Relaxed structures from a DFT study of CH3C(O)2CHC(CH2)O adsorbed on Mo(111)

They can include metastable forms and reference structures, such as a clean host or a free molecule. Learned potentials proposed many of the starting structures, and made any amorphous part.

A slab (C5H6Mo84O3), relaxed in rev-vdW-DF2 with the first 42 atoms held:
98
Lattice="11.7814 0 0 -5.8907 10.203 0 0 0 27.5" pbc="T T F"
Mo 9.257 0.486 6
Mo 1.683 1.943 6
Mo 5.891 3.401 6
Mo -1.683 4.859 6
Mo 2.525 6.316 6
Mo 6.732 7.774 6
Mo -0.841 9.231 6
Mo 6.732 0.972 6.909
Mo -0.841 2.429 6.909
Mo 3.366 3.887 6.909
Mo 7.574 5.344 6.909
Mo 0 6.802 6.909
Mo 4.208 8.26 6.909
Mo -3.366 9.717 6.909
Mo 0 0 7.818
Mo 4.208 1.458 7.818
Mo 8.415 2.915 7.818
Mo 0.842 4.373 7.818
Mo 5.049 5.83 7.818
Mo -2.525 7.288 7.818
Mo 1.683 8.745 7.818
Mo 9.257 0.486 8.727
Mo 1.683 1.943 8.727
Mo 5.891 3.401 8.727
Mo -1.683 4.859 8.727
Mo 2.525 6.316 8.727
Mo 6.732 7.774 8.727
Mo -0.841 9.231 8.727
Mo 6.732 0.972 9.636
Mo -0.841 2.429 9.636
Mo 3.366 3.887 9.636
Mo 7.574 5.344 9.636
Mo 0 6.802 9.636
Mo 4.208 8.26 9.636
Mo -3.366 9.717 9.636
Mo 0 0 10.545
Mo 4.208 1.458 10.545
Mo 8.415 2.915 10.545
Mo 0.842 4.373 10.545
Mo 5.049 5.83 10.545
Mo -2.525 7.288 10.545
Mo 1.683 8.745 10.545
Mo 9.25 0.487 11.461
Mo 1.69 1.942 11.469
Mo 5.89 3.395 11.468
Mo -1.685 4.858 11.467
Mo 2.528 6.319 11.466
Mo 6.733 7.773 11.464
Mo -0.844 9.227 11.473
Mo 6.724 0.965 12.389
Mo -0.844 2.42 12.379
Mo 3.373 3.886 12.399
Mo 7.584 5.327 12.377
Mo 0.001 6.798 12.389
Mo 4.198 8.264 12.392
Mo -3.367 9.715 12.373
Mo 0.002 0.001 13.28
Mo 4.172 1.422 13.315
Mo 8.41 2.922 13.295
Mo 0.844 4.371 13.3
Mo 5.044 5.827 13.295
Mo -2.536 7.296 13.308
Mo 1.706 8.747 13.304
Mo 6.718 7.789 14.111
Mo 9.273 0.477 14.25
Mo 1.652 1.924 14.218
Mo 5.885 3.398 14.241
Mo -1.708 4.887 14.267
Mo 2.532 6.329 14.252
Mo -0.845 9.197 14.258
Mo 6.699 0.97 15.014
Mo -0.856 2.438 15.01
Mo 3.382 3.873 15.032
Mo 0.039 6.791 15.028
Mo 7.552 5.327 15.087
Mo 4.234 8.267 15.113
Mo -3.405 9.689 15.198
Mo 8.412 2.858 15.747
Mo 0.839 4.377 15.74
Mo 4.183 1.435 15.786
Mo 5.06 5.825 15.798
Mo -2.432 7.21 15.778
Mo 1.67 8.775 15.754
Mo 11.667 0.162 15.885
O 6.801 5.951 17.037
O 5.221 7.593 16.973
C -4.09 8.232 17.146
C 2.931 0.254 17.407
C -4.201 9.665 17.396
C 6.519 7.283 17.521
H -3.186 7.84 17.71
O 0.52 0.02 17.764
H 2.726 1.261 17.815
H -2.125 9.952 17.922
C 6.359 7.211 19.035
H 5.566 6.489 19.274
H 6.082 8.199 19.426
H 7.297 6.877 19.501

A slab (C5H6Mo84O3), relaxed in rev-vdW-DF2 with the first 42 atoms held:
98
Lattice="11.7814 0 0 -5.8907 10.203 0 0 0 27.5" pbc="T T F"
Mo 9.257 0.486 6
Mo 1.683 1.943 6
Mo 5.891 3.401 6
Mo -1.683 4.859 6
Mo 2.525 6.316 6
Mo 6.732 7.774 6
Mo -0.841 9.231 6
Mo 6.732 0.972 6.909
Mo -0.841 2.429 6.909
Mo 3.366 3.887 6.909
Mo 7.574 5.344 6.909
Mo 0 6.802 6.909
Mo 4.208 8.26 6.909
Mo -3.366 9.717 6.909
Mo 0 0 7.818
Mo 4.208 1.458 7.818
Mo 8.415 2.915 7.818
Mo 0.842 4.373 7.818
Mo 5.049 5.83 7.818
Mo -2.525 7.288 7.818
Mo 1.683 8.745 7.818
Mo 9.257 0.486 8.727
Mo 1.683 1.943 8.727
Mo 5.891 3.401 8.727
Mo -1.683 4.859 8.727
Mo 2.525 6.316 8.727
Mo 6.732 7.774 8.727
Mo -0.841 9.231 8.727
Mo 6.732 0.972 9.636
Mo -0.841 2.429 9.636
Mo 3.366 3.887 9.636
Mo 7.574 5.344 9.636
Mo 0 6.802 9.636
Mo 4.208 8.26 9.636
Mo -3.366 9.717 9.636
Mo 0 0 10.545
Mo 4.208 1.458 10.545
Mo 8.415 2.915 10.545
Mo 0.842 4.373 10.545
Mo 5.049 5.83 10.545
Mo -2.525 7.288 10.545
Mo 1.683 8.745 10.545
Mo 9.253 0.486 11.475
Mo 1.671 1.948 11.468
Mo 5.886 3.4 11.458
Mo -1.676 4.857 11.467
Mo 2.529 6.313 11.474
Mo 6.733 7.776 11.463
Mo -0.835 9.227 11.466
Mo 7.577 5.343 12.34
Mo 6.729 0.963 12.395
Mo -0.849 2.425 12.409
Mo 3.355 3.882 12.378
Mo 0.003 6.79 12.393
Mo 4.201 8.243 12.405
Mo -3.368 9.719 12.384
Mo 11.758 0.005 13.307
Mo 4.178 1.462 13.261
Mo 8.404 2.928 13.29
Mo 0.867 4.358 13.32
Mo 5.056 5.812 13.305
Mo -2.533 7.273 13.295
Mo 1.685 8.747 13.305
Mo 5.883 3.373 14.158
Mo -1.693 4.822 14.232
Mo 6.716 7.783 14.198
Mo -0.867 9.227 14.245
Mo 9.228 0.527 14.281
Mo 1.708 1.938 14.271
Mo 2.548 6.293 14.268
Mo 6.681 0.954 15.025
Mo -0.843 2.431 15.048
Mo 7.571 5.355 15.016
Mo -0.012 6.785 15.014
Mo 4.223 8.221 15.038
Mo -3.386 9.686 15.011
Mo 3.41 3.887 15.137
Mo 1.671 8.716 15.737
Mo 5.859 10.196 15.744
Mo 4.178 1.356 15.843
Mo 0.814 4.378 15.766
Mo 5.148 5.809 15.835
Mo -2.51 7.316 15.754
Mo 8.296 2.937 15.888
O 4.376 4.284 17.003
O 7.007 5.585 17.086
O 4.515 2.071 17.602
C 6.589 3.253 17.63
C 7.448 4.378 17.582
H -2.254 5.017 17.692
C 5.072 3.332 17.847
C 8.846 4.166 17.768
H 6.988 2.42 18.227
H 9.142 3.402 18.496
C 4.771 3.746 19.29
H 3.683 3.744 19.438
H 5.166 4.753 19.484
H 5.233 3.036 19.989

A slab (C5H6Mo84O3), relaxed in rev-vdW-DF2 with the first 42 atoms held:
98
Lattice="11.7814 0 0 -5.8907 10.203 0 0 0 27.5" pbc="T T F"
Mo 9.257 0.486 6
Mo 1.683 1.943 6
Mo 5.891 3.401 6
Mo -1.683 4.859 6
Mo 2.525 6.316 6
Mo 6.732 7.774 6
Mo -0.841 9.231 6
Mo 6.732 0.972 6.909
Mo -0.841 2.429 6.909
Mo 3.366 3.887 6.909
Mo 7.574 5.344 6.909
Mo 0 6.802 6.909
Mo 4.208 8.26 6.909
Mo -3.366 9.717 6.909
Mo 0 0 7.818
Mo 4.208 1.458 7.818
Mo 8.415 2.915 7.818
Mo 0.842 4.373 7.818
Mo 5.049 5.83 7.818
Mo -2.525 7.288 7.818
Mo 1.683 8.745 7.818
Mo 9.257 0.486 8.727
Mo 1.683 1.943 8.727
Mo 5.891 3.401 8.727
Mo -1.683 4.859 8.727
Mo 2.525 6.316 8.727
Mo 6.732 7.774 8.727
Mo -0.841 9.231 8.727
Mo 6.732 0.972 9.636
Mo -0.841 2.429 9.636
Mo 3.366 3.887 9.636
Mo 7.574 5.344 9.636
Mo 0 6.802 9.636
Mo 4.208 8.26 9.636
Mo -3.366 9.717 9.636
Mo 0 0 10.545
Mo 4.208 1.458 10.545
Mo 8.415 2.915 10.545
Mo 0.842 4.373 10.545
Mo 5.049 5.83 10.545
Mo -2.525 7.288 10.545
Mo 1.683 8.745 10.545
Mo 9.258 0.482 11.459
Mo 1.685 1.937 11.463
Mo 5.892 3.401 11.463
Mo -1.687 4.867 11.461
Mo 2.531 6.324 11.468
Mo 6.732 7.77 11.472
Mo -0.849 9.227 11.473
Mo 6.729 0.97 12.379
Mo -0.841 2.423 12.367
Mo 3.358 3.874 12.377
Mo 7.574 5.342 12.388
Mo 0.001 6.805 12.395
Mo 4.226 8.264 12.425
Mo -3.373 9.706 12.401
Mo 4.184 1.426 13.296
Mo 8.41 2.918 13.279
Mo 0.831 4.383 13.287
Mo 5.052 5.827 13.288
Mo -2.548 7.306 13.318
Mo 1.702 8.739 13.305
Mo -5.868 10.196 13.3
Mo 9.277 0.488 14.24
Mo 1.657 1.932 14.214
Mo 5.883 3.421 14.248
Mo -1.694 4.872 14.223
Mo 2.553 6.307 14.269
Mo 6.745 7.825 14.277
Mo -0.826 9.229 14.26
Mo 6.729 0.978 14.999
Mo -0.859 2.45 15.003
Mo 3.32 3.824 14.996
Mo -0.012 6.806 15.028
Mo 7.625 5.267 15.076
Mo 4.165 8.31 15.104
Mo -3.331 9.743 15.252
Mo 0.823 4.383 15.735
Mo 4.974 5.753 15.703
Mo 4.233 1.493 15.78
Mo 8.409 2.837 15.753
Mo -2.503 7.233 15.803
Mo 1.675 8.764 15.757
Mo 11.648 0.186 15.887
O 5.97 7.518 16.397
O 7.794 6.219 17.008
C -3.762 8.508 17.306
C 2.869 0.639 17.441
C 7.02 7.364 17.397
C -4.145 9.9 17.442
H 2.548 1.655 17.725
O 0.499 0.068 17.775
H -2.861 8.276 17.923
H 3.724 0.272 18.041
H 5.744 6.236 18.716
C 6.376 7.138 18.75
H 5.761 8.007 19.02
H 7.154 6.99 19.51

A slab (C5H6Mo84O3), relaxed in rev-vdW-DF2 with the first 42 atoms held:
98
Lattice="11.7814 0 0 -5.8907 10.203 0 0 0 27.5" pbc="T T F"
Mo 9.257 0.486 6
Mo 1.683 1.943 6
Mo 5.891 3.401 6
Mo -1.683 4.859 6
Mo 2.525 6.316 6
Mo 6.732 7.774 6
Mo -0.841 9.231 6
Mo 6.732 0.972 6.909
Mo -0.841 2.429 6.909
Mo 3.366 3.887 6.909
Mo 7.574 5.344 6.909
Mo 0 6.802 6.909
Mo 4.208 8.26 6.909
Mo -3.366 9.717 6.909
Mo 0 0 7.818
Mo 4.208 1.458 7.818
Mo 8.415 2.915 7.818
Mo 0.842 4.373 7.818
Mo 5.049 5.83 7.818
Mo -2.525 7.288 7.818
Mo 1.683 8.745 7.818
Mo 9.257 0.486 8.727
Mo 1.683 1.943 8.727
Mo 5.891 3.401 8.727
Mo -1.683 4.859 8.727
Mo 2.525 6.316 8.727
Mo 6.732 7.774 8.727
Mo -0.841 9.231 8.727
Mo 6.732 0.972 9.636
Mo -0.841 2.429 9.636
Mo 3.366 3.887 9.636
Mo 7.574 5.344 9.636
Mo 0 6.802 9.636
Mo 4.208 8.26 9.636
Mo -3.366 9.717 9.636
Mo 0 0 10.545
Mo 4.208 1.458 10.545
Mo 8.415 2.915 10.545
Mo 0.842 4.373 10.545
Mo 5.049 5.83 10.545
Mo -2.525 7.288 10.545
Mo 1.683 8.745 10.545
Mo 9.26 0.484 11.474
Mo 1.677 1.95 11.473
Mo 5.89 3.404 11.457
Mo -1.678 4.859 11.466
Mo 2.521 6.308 11.472
Mo 6.739 7.779 11.465
Mo -0.836 9.226 11.47
Mo 7.584 5.34 12.335
Mo 6.733 0.968 12.385
Mo -0.844 2.432 12.414
Mo 3.365 3.889 12.353
Mo -0.003 6.784 12.402
Mo 4.205 8.246 12.398
Mo -3.357 9.717 12.391
Mo 11.775 0.006 13.31
Mo 4.199 1.473 13.264
Mo 8.408 2.922 13.284
Mo 0.85 4.359 13.329
Mo 5.056 5.812 13.277
Mo -2.534 7.272 13.31
Mo 1.682 8.74 13.305
Mo 1.705 1.933 14.234
Mo 5.88 3.399 14.165
Mo 2.535 6.298 14.243
Mo 6.711 7.77 14.193
Mo -0.873 9.226 14.248
Mo 9.253 0.516 14.256
Mo -1.702 4.818 14.259
Mo 6.713 0.973 14.997
Mo 7.571 5.322 15.032
Mo -0.016 6.773 15.033
Mo 4.216 8.217 15.027
Mo -3.356 9.72 15.027
Mo -0.852 2.431 15.062
Mo 3.346 3.909 15.094
Mo 1.672 8.715 15.73
Mo 5.888 10.192 15.742
Mo 4.273 1.435 15.842
Mo 0.864 4.358 15.818
Mo 5.147 5.826 15.844
Mo -2.529 7.306 15.767
Mo 8.232 2.926 15.898
O 6.954 5.757 17.011
C 2.704 3.955 17.394
O 7.315 3.508 17.521
O 4.436 2.325 17.628
C 4.124 3.617 17.602
H 2.057 3.153 17.792
C 5.08 4.659 17.802
H 2.45 4.952 17.795
C 6.624 4.639 17.933
H 4.662 5.526 18.343
C 7.102 5.033 19.324
H 8.194 5.162 19.302
H 6.631 5.972 19.645
H 6.847 4.236 20.035

A slab (C5H6Mo84O3), relaxed in rev-vdW-DF2 with the first 42 atoms held:
98
Lattice="11.7814 0 0 -5.8907 10.203 0 0 0 27.5" pbc="T T F"
Mo 9.257 0.486 6
Mo 1.683 1.943 6
Mo 5.891 3.401 6
Mo -1.683 4.859 6
Mo 2.525 6.316 6
Mo 6.732 7.774 6
Mo -0.841 9.231 6
Mo 6.732 0.972 6.909
Mo -0.841 2.429 6.909
Mo 3.366 3.887 6.909
Mo 7.574 5.344 6.909
Mo 0 6.802 6.909
Mo 4.208 8.26 6.909
Mo -3.366 9.717 6.909
Mo 0 0 7.818
Mo 4.208 1.458 7.818
Mo 8.415 2.915 7.818
Mo 0.842 4.373 7.818
Mo 5.049 5.83 7.818
Mo -2.525 7.288 7.818
Mo 1.683 8.745 7.818
Mo 9.257 0.486 8.727
Mo 1.683 1.943 8.727
Mo 5.891 3.401 8.727
Mo -1.683 4.859 8.727
Mo 2.525 6.316 8.727
Mo 6.732 7.774 8.727
Mo -0.841 9.231 8.727
Mo 6.732 0.972 9.636
Mo -0.841 2.429 9.636
Mo 3.366 3.887 9.636
Mo 7.574 5.344 9.636
Mo 0 6.802 9.636
Mo 4.208 8.26 9.636
Mo -3.366 9.717 9.636
Mo 0 0 10.545
Mo 4.208 1.458 10.545
Mo 8.415 2.915 10.545
Mo 0.842 4.373 10.545
Mo 5.049 5.83 10.545
Mo -2.525 7.288 10.545
Mo 1.683 8.745 10.545
Mo 9.257 0.488 11.471
Mo 1.691 1.945 11.467
Mo 5.889 3.397 11.461
Mo -1.679 4.861 11.465
Mo 2.52 6.321 11.47
Mo 6.734 7.771 11.465
Mo -0.842 9.229 11.467
Mo 6.736 0.957 12.401
Mo -0.838 2.43 12.395
Mo 3.362 3.885 12.372
Mo 7.579 5.351 12.388
Mo -0.002 6.793 12.385
Mo 4.207 8.251 12.393
Mo -3.366 9.709 12.388
Mo 4.2 1.457 13.308
Mo 8.428 2.916 13.296
Mo 0.882 4.369 13.302
Mo 5.038 5.825 13.288
Mo -2.544 7.266 13.298
Mo 1.665 8.774 13.307
Mo 5.884 10.199 13.299
Mo 5.863 3.422 14.094
Mo 1.692 1.934 14.234
Mo 2.538 6.318 14.23
Mo 9.248 0.509 14.274
Mo -1.696 4.843 14.259
Mo 6.705 7.733 14.26
Mo -0.856 9.241 14.275
Mo -0.778 2.447 15.028
Mo 0 6.773 15.008
Mo 4.177 8.272 15.03
Mo -3.392 9.688 15.019
Mo 6.729 0.998 15.102
Mo 7.559 5.34 15.114
Mo 3.387 3.84 15.159
Mo 1.647 8.737 15.748
Mo 5.899 10.184 15.741
Mo 4.173 1.353 15.778
Mo 8.511 2.898 15.755
Mo 0.815 4.416 15.8
Mo -2.507 7.293 15.75
Mo 5.013 5.916 15.855
O 6.848 2.397 16.911
O 6.477 4.739 16.91
O 2.398 4.053 17.15
C 4.588 3.258 17.235
C 6.085 3.472 17.486
C 3.679 4.398 17.453
H 4.202 2.377 17.818
C 3.985 5.712 17.889
H 3.122 6.361 18.044
H 4.827 5.861 18.57
C 6.448 3.498 18.972
H 7.52 3.719 19.078
H 6.243 2.514 19.416
H 5.872 4.262 19.511
